Relaxed crystal structures

MgBrF (Pmmn), relaxed in r2SCAN+rVV10:
{"group": "Pmmn", "origin": 2, "cell": {"a": 3.719, "b": 3.64, "c": 8.555}, "sites": [["Mg", "2b", 0.25, 0.75, 0.129], ["F", "2a", 0.25, 0.25, 0.961], ["Br", "2a", 0.25, 0.25, 0.3273]]}

BeBrF (P21/c), relaxed in r2SCAN+rVV10:
{"group": "P2_1/c", "cell": {"a": 6.715, "b": 4.665, "c": 8.501, "beta": 113.33}, "sites": [["Be", "4e", -0.0001, 0.1097, 0.1517], ["F", "4e", 0.0004, 0.4268, 0.1979], ["Br", "4e", 0.2786, 1.0001, 0.0872]]}

BeBrF (Cmc21), relaxed in r2SCAN+rVV10:
{"group": "Cmc2_1", "cell": {"a": 3.499, "b": 13.644, "c": 4.67}, "sites": [["Be", "4a", 0, 0.0622, 0.065], ["F", "4a", 0, 0.9683, 0.2488], ["Br", "4a", 0, 0.6538, 0.1685]]}

BeBrF (C2221), relaxed in r2SCAN+rVV10:
{"group": "C222_1", "cell": {"a": 4.375, "b": 11.122, "c": 4.256}, "sites": [["Be", "4a", 0.2081, 0, 0], ["F", "4b", 0, 0.0584, 0.25], ["Br", "4b", 0, 0.3661, 0.25]]}

BeHBr (P21/c), relaxed in r2SCAN+rVV10:
{"group": "P2_1/c", "cell": {"a": 6.857, "b": 4.151, "c": 7.913, "beta": 110.72}, "sites": [["Be", "4e", -0.0001, 0.1156, 0.1583], ["H", "4e", 0.0001, 0.4552, 0.1837], ["Br", "4e", 0.2702, 1.0002, 0.0828]]}

BeBrF (Pnma), relaxed in r2SCAN+rVV10:
{"group": "Pnma", "cell": {"a": 4.671, "b": 3.5, "c": 13.63}, "sites": [["Be", "4c", 0.1553, 0.25, 0.3122], ["F", "4c", 0.3391, 0.25, 0.2183], ["Br", "4c", 0.2587, 0.75, 0.4039]]}

BeBrF (P-62m), relaxed in r2SCAN+rVV10:
{"group": "P-62m", "cell": {"a": 7.531, "c": 3.476}, "sites": [["Be", "3f", 0.2185, 0, 0], ["F", "3f", 0.8102, 0, 0], ["Br", "3g", 0.3959, 0, 0.5]]}

BeBrF (C2/c), relaxed in r2SCAN+rVV10:
{"group": "C2/c", "cell": {"a": 12.752, "b": 4.666, "c": 8.5, "beta": 104.32}, "sites": [["Be", "8f", 0.25, 0.3592, 0.1518], ["F", "8f", 0.2502, 0.6763, 0.1979], ["Br", "8f", 0.3891, 0.2485, 0.0518]]}
